Relaxed surfaces of NaSrBO3 (P21/c)

Miller indices refer to the conventional cell with roughly a = 5.3 Å, b = 9.3 Å, c = 6.1 Å, beta = 100.6°. A slab's termination, or an adsorbate's site, needn't be the most stable one. Unless it was free, the lattice is the bulk crystal's, which may come from another functional.

A (001) slab (16 B, 16 Na, 48 O and 16 Sr atoms), relaxed in r2SCAN with the first 44 atoms held:
96
Lattice="9.2414 0 0 0 10.6373 0 0 0 26.8354" pbc="T T F"
O 1.34 2.625 11.258
O 1.34 7.943 11.258
O 4.061 1.1 11.57
O 4.061 6.419 11.57
Sr 3.829 3.693 11.74
O 6.084 5.218 11.744
Sr 3.829 9.012 11.74
O 6.084 10.537 11.744
B 0.749 3.709 11.869
B 0.749 9.028 11.869
B 5.369 1.052 12.002
B 5.369 6.371 12.002
Sr 8.449 1.068 12.132
O 1.464 4.862 12.128
Sr 8.449 6.386 12.132
O 1.464 10.18 12.128
O 8.682 3.661 12.302
O 8.682 8.98 12.302
O 5.961 2.136 12.614
O 5.961 7.455 12.614
Na 2.387 1.328 13.208
Na 2.387 6.647 13.208
Na 6.855 3.991 13.627
Na 6.855 9.309 13.627
O 3.281 3.182 14.221
O 3.281 8.501 14.221
O 0.56 1.658 14.534
O 0.56 6.976 14.534
O 7.778 0.457 14.708
Sr 0.792 4.251 14.704
O 7.778 5.776 14.708
Sr 0.792 9.57 14.704
B 3.872 4.267 14.833
B 3.872 9.585 14.833
B 8.493 1.61 14.966
B 8.493 6.928 14.966
O 3.157 0.101 15.091
Sr 5.413 1.625 15.095
O 3.157 5.419 15.091
Sr 5.413 6.944 15.095
O 5.181 4.219 15.265
O 5.181 9.537 15.265
O 7.901 2.694 15.578
O 7.901 8.013 15.578
Na 6.869 3.614 7.904
Na 6.794 8.116 7.85
O 6.891 5.863 7.959
O 3.186 2.017 8.445
O 2.931 7.471 8.492
O 7.497 10.071 8.52
B 8.164 0.552 8.949
Sr 0.835 2.867 8.866
B 3.705 3.189 8.906
B 7.946 5.901 8.864
B 3.685 8.53 8.938
Sr 0.806 8.779 8.93
O 7.544 1.788 9.025
Sr 5.176 0.615 9.123
Sr 4.75 5.917 9.147
O 2.891 4.276 9.192
O 8.621 4.741 9.181
O 5.042 8.41 9.238
O 5.05 3.303 9.263
O 3.1 9.726 9.27
O 0.228 0.465 9.393
O 8.275 7.099 9.49
Na 1.753 6.003 10.095
Na 2.22 0.771 10.338
Na 7.032 3.534 10.617
Na 6.973 8.776 10.594
Na 2.209 1.785 16.219
Na 2.268 7.18 16.242
Na 7.021 4.547 16.497
Na 7.489 9.953 16.741
O 0.966 8.857 17.346
O 9.014 4.853 17.443
O 6.351 1.043 17.644
O 4.192 2.016 17.572
O 6.142 6.23 17.565
O 4.2 7.546 17.598
O 0.621 0.577 17.655
Sr 4.066 4.704 17.712
Sr 4.491 10.039 17.689
O 1.698 3.531 17.81
B 5.536 2.13 17.929
B 1.077 4.767 17.886
Sr 8.435 7.177 17.905
B 5.556 7.426 17.897
Sr 8.407 2.452 17.969
B 1.296 10.055 17.972
O 1.745 5.885 18.315
O 6.31 8.485 18.343
O 6.055 3.301 18.391
Na 2.373 1.705 18.932
O 2.35 10.093 18.876
Na 2.447 7.84 18.985

A (100) slab (8 B, 8 Na, 24 O and 8 Sr atoms), relaxed in r2SCAN:
48
Lattice="6.0313 0 0 0 9.2414 0 0 0 25.1234" pbc="T T F"
O 2.853 1.153 7.992
O 5.869 3.467 7.992
O 4.23 5.201 8.539
O 1.215 8.661 8.539
Na 5.937 6.759 8.552
Na 2.922 7.103 8.552
Sr 5.098 1.076 8.747
Sr 2.082 3.545 8.747
B 1.869 0.615 8.756
B 4.884 4.005 8.756
O 1.404 1.359 9.868
O 4.42 3.262 9.868
O 1.529 5.989 9.981
O 4.544 7.873 9.981
B 1.135 5.333 11.132
B 4.15 8.529 11.132
Sr 3.995 5.437 11.198
Sr 0.98 8.425 11.198
O 4.662 0.553 11.362
Na 3.01 2.207 11.383
Na 6.026 2.414 11.383
O 1.646 4.068 11.362
O 0.339 5.964 12.067
O 3.355 7.898 12.067
O 1.693 1.344 13.056
O 4.709 3.277 13.056
Na 5.054 6.828 13.74
Na 2.038 7.034 13.74
O 3.402 5.174 13.762
O 0.386 8.688 13.762
Sr 4.068 0.817 13.925
Sr 1.053 3.804 13.925
B 0.898 0.712 13.991
B 3.913 3.908 13.991
O 0.504 1.368 15.142
O 3.519 3.253 15.142
O 0.628 5.98 15.255
O 3.644 7.882 15.255
B 0.164 5.236 16.368
Sr 2.966 5.697 16.377
Sr 5.981 8.165 16.377
B 3.179 8.626 16.368
O 3.833 0.58 16.584
Na 2.126 2.138 16.572
Na 5.142 2.482 16.572
O 0.818 4.041 16.584
O 5.21 5.774 17.131
O 2.195 8.088 17.131

A (010) slab (8 B, 8 Na, 24 O and 8 Sr atoms), relaxed in r2SCAN:
48
Lattice="5.3187 0 0 -1.1149 5.9273 0 0 0 33.7304" pbc="T T F"
Na 3.414 3.344 7.717
O 1.373 3.603 8.538
O -0.668 4.948 8.545
B 0.464 4.431 9.137
Sr 1.069 1.319 9.342
O 3.788 1.735 9.289
O 0.668 4.829 10.47
B 3.737 1.65 10.657
Sr 3.151 4.582 10.699
O 4.829 1.155 11.361
O 2.611 2.06 11.352
Na 0.787 3.134 12.188
Na 1.331 0.122 12.342
O 4.298 4.164 13.067
O 2.058 5.017 13.237
Sr 3.682 1.566 13.758
B 3.153 4.405 13.802
O 1.08 1.752 14.001
O 3.124 3.957 15.107
B 1.043 1.309 15.307
Sr 0.511 4.138 15.351
O 2.134 0.697 15.888
O -0.104 1.56 16.031
Na 2.877 5.605 16.784
Na 3.434 2.641 16.946
O -0.661 4.523 17.699
O 1.576 3.661 17.843
Sr 1.068 1.174 18.379
B 0.485 4.272 18.424
O 3.682 0.993 18.623
O 0.522 4.715 19.73
B 3.711 1.441 19.928
Sr 3.125 4.529 19.972
O 2.616 2.053 20.494
O 4.856 1.2 20.663
Na 0.773 3.086 21.389
Na 1.344 0.17 21.542
O 4.272 4.118 22.369
O 2.053 5.024 22.379
Sr 3.709 1.618 23.032
B 3.179 4.614 23.074
O 1.225 1.865 23.261
Sr 0.512 4.282 24.389
O 3.23 4.699 24.441
B 1.022 1.467 24.594
O 1.931 0.639 25.192
O -0.111 1.984 25.186
Na 3.972 0.38 26.013

A (130) slab (16 B, 16 Na, 48 O and 16 Sr atoms), relaxed in r2SCAN:
96
Lattice="6.0313 0 0 2.9496 18.2016 0 0 0 25.7711" pbc="T T F"
O 8.267 16.194 7.908
O 0.588 2.399 8.007
O 3.979 9.872 8.102
O 6.928 7.884 8.257
Na 8.06 13.824 8.643
Na 0.893 4.588 8.718
B 1.543 1.998 8.879
O 5.282 6.214 8.941
Sr 6.197 10.276 8.942
B 7.344 16.308 8.887
Na 4.01 4.47 9.017
Sr 3.134 7.796 9.02
B 3.307 10.694 8.957
O 3.454 12.054 8.959
Na 5.003 13.599 9.018
O 6.277 15.424 9.012
Sr 4.209 16.755 9.047
Sr 4.792 1.399 9.098
O 2.715 2.715 9.072
B 5.96 7.408 9.073
O 1.308 0.915 9.768
O 7.487 17.261 9.927
O 2.503 10.104 9.97
O 5.54 8.206 10.158
O 6.666 12.68 10.249
O 3.407 14.653 10.302
O 2.451 5.417 10.373
O 5.589 3.611 10.643
B 6.17 12.163 11.433
Sr 1.932 3.159 11.55
B 2.199 6.145 11.518
O 5.393 11.031 11.45
Sr 2.996 12.175 11.462
B 3.731 15.215 11.512
Na 5.91 18.199 11.468
Na 5.991 0.034 11.602
O 4.423 1.741 11.605
Sr 5.127 6.131 11.608
Na 7.158 9.117 11.56
Sr 6.857 15.195 11.568
O 4.5 16.369 11.575
B 4.833 3.061 11.653
O 2.764 7.395 11.656
Na 4.125 9.217 11.698
O 1.451 5.6 12.553
O 6.543 12.785 12.615
O 4.403 3.825 12.717
O 3.223 14.643 12.652
O 1.629 0.867 13.054
O 5.758 8.251 13.119
O 2.438 10.108 13.156
O 7.53 17.294 13.218
B 1.198 1.631 14.118
Na 4.855 13.677 14.073
O 6.216 15.499 14.115
Sr 4.099 1.534 14.221
O 1.608 2.951 14.166
Na 6.072 4.659 14.169
O 4.481 6.525 14.196
Sr 2.124 7.698 14.203
Na 7.854 13.777 14.211
Sr 3.854 16.762 14.163
Na 3.071 4.694 14.303
B 5.25 7.678 14.259
B 2.811 10.731 14.338
Sr 5.985 10.719 14.309
O 3.588 11.862 14.321
B 6.782 16.749 14.253
O 0.442 1.081 15.128
O 6.53 17.476 15.398
O 5.573 8.24 15.469
O 2.315 10.214 15.522
O 3.441 14.688 15.614
O 1.494 5.633 15.844
O 6.478 12.79 15.801
O 4.723 3.777 16.004
O 3.316 1.978 16.699
Sr 1.239 3.293 16.674
Sr 4.772 6.138 16.724
B 3.021 15.485 16.698
Na 2.021 0.222 16.754
O 2.704 7.47 16.759
Na 3.978 9.294 16.753
O 5.527 10.84 16.812
B 5.674 12.2 16.814
Sr 2.784 12.618 16.829
Sr 5.847 15.098 16.751
O 3.699 16.68 16.83
B 4.488 2.695 16.892
B 1.637 6.586 16.884
Na 5.138 0.104 17.053
Na 6.952 9.07 17.128
O 8.084 15.01 17.514
O 5.002 13.022 17.669
O 5.443 2.293 17.764
O 6.746 6.7 17.863
